Relaxed surfaces of Ca3Bi2O (Cmcm)

Miller indices refer to the conventional cell with roughly a = 3.7 Å, b = 24.1 Å, c = 7.0 Å. A slab's termination, or an adsorbate's site, needn't be the most stable one. Unless it was free, the lattice is the bulk crystal's, which may come from another functional.

A (190) slab (32 Bi, 48 Ca and 16 O atoms), relaxed in r2SCAN+rVV10:
96
Lattice="7.0234 0 0 0 20.6028 0 0 0 33.9986" pbc="T T F"
Ca 5.268 9.278 7.595
Bi 1.756 9.239 7.9
O 5.268 11.339 7.932
Ca 3.579 12.288 8.747
Ca 6.956 12.288 8.747
Bi 1.756 15.068 9.272
Bi 5.268 15.07 9.3
O 5.268 8.281 9.591
Ca 5.268 6.109 9.723
Bi 1.756 6.413 9.789
Ca 0.012 17.758 10.161
Ca 3.5 17.758 10.161
Ca 3.526 9.109 10.662
Ca 7.009 9.109 10.662
Bi 5.268 20.362 10.857
O 1.756 18.58 11.154
Ca 1.756 0.169 11.408
O 5.268 5.228 11.731
Bi 1.756 11.836 11.735
Bi 5.268 11.769 11.715
Ca 5.268 2.952 12.054
Bi 1.756 3.303 12.335
Ca 0.038 14.762 12.275
Ca 3.474 14.762 12.275
Ca 3.516 6.044 12.802
Ca 7.019 6.044 12.802
Bi 5.268 17.643 12.942
Ca 1.756 17.781 13.322
O 1.756 15.56 13.367
Bi 1.756 9.046 13.633
Bi 5.268 8.962 13.586
Ca 5.268 0.086 14.243
O 5.268 2.339 14.173
Ca 0.009 11.889 14.598
Ca 3.503 11.889 14.598
Bi 1.756 0.28 14.669
Bi 5.268 14.653 15.051
Ca 3.535 3.147 15.225
Ca 7 3.147 15.225
Ca 1.756 14.891 15.545
O 1.756 12.635 15.628
Bi 5.268 6.008 15.731
Bi 1.756 6.048 15.802
Ca 5.268 17.705 16.275
O 5.268 19.959 16.36
Ca 0.048 8.796 16.555
Ca 3.464 8.796 16.555
Bi 1.756 18.131 16.596
Ca 3.56 0.144 17.443
Ca 6.975 0.144 17.443
Bi 5.268 11.412 17.403
O 1.756 9.584 17.639
Ca 1.756 11.838 17.723
Bi 5.268 2.892 18.196
Bi 1.756 2.932 18.267
O 5.268 16.908 18.371
Ca 5.268 14.652 18.453
Ca 0.023 5.794 18.773
Ca 3.489 5.794 18.773
Bi 1.756 14.89 18.947
Bi 5.268 8.661 19.33
Ca 3.521 17.654 19.401
Ca 7.014 17.654 19.401
O 1.756 6.601 19.826
Ca 1.756 8.855 19.755
Bi 5.268 20.497 20.366
Bi 1.756 20.581 20.413
O 5.268 13.983 20.632
Ca 5.268 11.762 20.677
Bi 1.756 11.9 21.056
Ca 0.004 2.896 21.196
Ca 3.508 2.896 21.196
Bi 5.268 5.637 21.664
Ca 3.55 14.781 21.723
Ca 6.985 14.781 21.723
Ca 1.756 5.988 21.945
O 1.756 3.712 22.268
Bi 5.268 17.707 22.263
Bi 1.756 17.774 22.284
Ca 5.268 8.771 22.591
O 5.268 10.963 22.844
Bi 1.756 9.181 23.142
Ca 0.014 20.434 23.337
Ca 3.498 20.434 23.337
Ca 3.523 11.785 23.838
Ca 7.012 11.785 23.838
Bi 5.268 2.527 24.21
Ca 1.756 2.831 24.275
O 1.756 0.659 24.408
Bi 1.756 14.473 24.699
Bi 5.268 14.475 24.727
Ca 0.067 17.255 25.251
Ca 3.445 17.255 25.251
O 1.756 18.204 26.066
Bi 5.268 20.304 26.099
Ca 1.756 20.265 26.404
